Relaxed surfaces of YScSe3 (R3c)

Miller indices refer to the conventional cell with roughly a = 7.0 Å, c = 18.8 Å. A slab's termination, or an adsorbate's site, needn't be the most stable one. Unless it was free, the lattice is the bulk crystal's, which may come from another functional.

A (0001) slab (4 Sc, 12 Se and 4 Y atoms), relaxed in r2SCAN with the first 8 atoms held:
20
Lattice="6.9744 0 0 -3.4872 6.04 0 0 0 27.3089" pbc="T T F"
Se -1.208 2.255 12.187
Se 2.138 3.866 12.187
Se -0.93 5.959 12.187
Y 0 0 13.389
Sc 0 4.027 13.92
Se 0.93 1.932 15.322
Se -2.279 4.269 15.322
Se 1.349 5.879 15.322
Se 4.666 0.192 8.974
Se 1.321 1.903 8.974
Se 4.475 3.945 8.974
Sc 0 0 10.019
Y 0 4.027 10.193
Sc 3.487 2.013 10.501
Y 3.487 2.013 16.922
Sc 0 0 17.225
Y 0 4.027 17.379
Se 2.246 0.13 18.516
Se 5.739 1.88 18.516
Se 2.476 4.03 18.516

A (11-20) slab (6 Sc, 18 Se and 6 Y atoms), relaxed in r2SCAN:
30
Lattice="7.4516 0 0 0.9239 10.1644 0 0 0 24.9723" pbc="T T F"
Se 6.926 9.552 7.652
Se 1.65 5.532 7.925
Se 3.604 2.536 8.038
Sc 4.011 0.104 8.979
Y 1.328 8.094 9.001
Y 1.064 3.023 9.138
Sc 3.889 4.964 9.178
Se 4.194 7.616 9.625
Se 1.333 0.42 10.163
Se 6.23 4.185 10.404
Se 2.541 4.13 11.284
Se 4.971 0.55 11.351
Se 7.896 7.521 11.556
Y 5.2 8.101 12.281
Sc 8.289 10.108 12.414
Sc 7.827 5.025 12.558
Y 4.738 3.018 12.691
Se 7.434 2.439 13.416
Se 5.433 5.632 13.621
Se 3.003 9.212 13.689
Se 6.692 9.267 14.568
Se 1.795 5.503 14.81
Se 3.732 2.534 15.347
Y 1.526 8.105 15.834
Sc 4.351 10.046 15.794
Y 0.866 3.012 15.971
Sc 4.473 5.186 15.993
Se 4.066 7.618 16.935
Se 1.188 0.45 17.047
Se 6.464 4.469 17.32

A (01-12) slab (6 Sc, 18 Se and 6 Y atoms), relaxed in r2SCAN with the first 10 atoms held:
30
Lattice="6.9744 0 0 0 7.4516 0 0 0 28.5807" pbc="T T F"
Se 6.045 0.44 12.732
Se 4.417 4.166 12.732
Y 3.487 1.495 13.314
Y 0 5.221 13.314
Se 1.349 3.035 14.493
Se 2.138 6.761 14.493
Sc 0 0.854 15.295
Sc 3.487 4.58 15.295
Se 4.696 2.165 15.849
Se 5.766 5.89 15.849
Se 2.589 3.667 7.638
Se 0.898 7.392 7.638
Y 3.268 1.068 8.416
Y 0.219 4.794 8.416
Se 5.608 2.576 9.268
Se 4.854 6.302 9.268
Sc 6.925 0.419 10.156
Sc 3.537 4.145 10.156
Se 2.204 1.75 10.833
Se 1.283 5.476 10.833
Se 0.99 0.898 17.749
Se 2.497 4.624 17.749
Y 3.55 1.939 18.496
Y 6.911 5.665 18.496
Se 5.583 3.52 19.761
Se 4.879 7.246 19.761
Sc 0.205 1.331 20.18
Sc 3.282 5.057 20.18
Se 2.253 2.705 20.918
Se 1.235 6.43 20.918

A (10-17) slab (10 Sc, 30 Se and 10 Y atoms), relaxed in r2SCAN with the first 19 atoms held:
50
Lattice="6.9744 0 0 -3.4872 15.4252 0 0 0 28.3302" pbc="T T F"
Se -2.138 13.138 12.087
Se -0.93 6.273 12.464
Y 3.487 1.734 12.56
Se 1.208 14.61 12.742
Sc 0 3.789 12.893
Se 2.138 8.185 13.315
Se 0.93 1.319 13.692
Y 0 12.206 13.788
Se -1.208 9.657 13.969
Sc 3.487 14.261 14.121
Se 4.836 3.232 14.542
Se 2.557 11.791 14.919
Y 0 7.252 15.015
Se 1.208 4.703 15.197
Sc 3.487 9.308 15.349
Se -1.349 13.704 15.77
Se 4.417 6.838 16.147
Y 0 2.299 16.243
Se 2.279 15.175 16.425
Se 1.244 3.543 7.791
Se 4.464 5.543 8.671
Se 2.278 14.165 8.998
Sc 3.246 3.307 9.184
Y 0.03 5.106 9.609
Se 1.217 7.612 9.558
Se 2.604 0.675 9.987
Se 4.713 9.257 10.264
Sc 0.319 13.746 10.416
Se 5.657 2.65 10.8
Y 0.028 0.16 10.881
Y 3.503 6.842 10.944
Se 0.927 11.231 11.197
Se 2.249 4.229 11.481
Sc -0.047 8.698 11.529
Y 3.455 10.643 12.231
Sc 3.518 4.246 16.923
Se 1.277 8.511 17.029
Se 2.555 1.872 17.246
Se -2.266 10.275 17.47
Y 3.508 12.868 17.733
Sc -0.227 14.747 17.896
Se 5.751 3.8 18.245
Sc 0.051 6.056 18.281
Se 0.892 12.427 18.504
Y 3.55 8 18.856
Se 2.385 5.4 19.014
Sc 0.257 9.921 19.087
Se -2.132 14.39 19.448
Se -0.93 7.641 19.996
Se 2.218 9.586 20.544
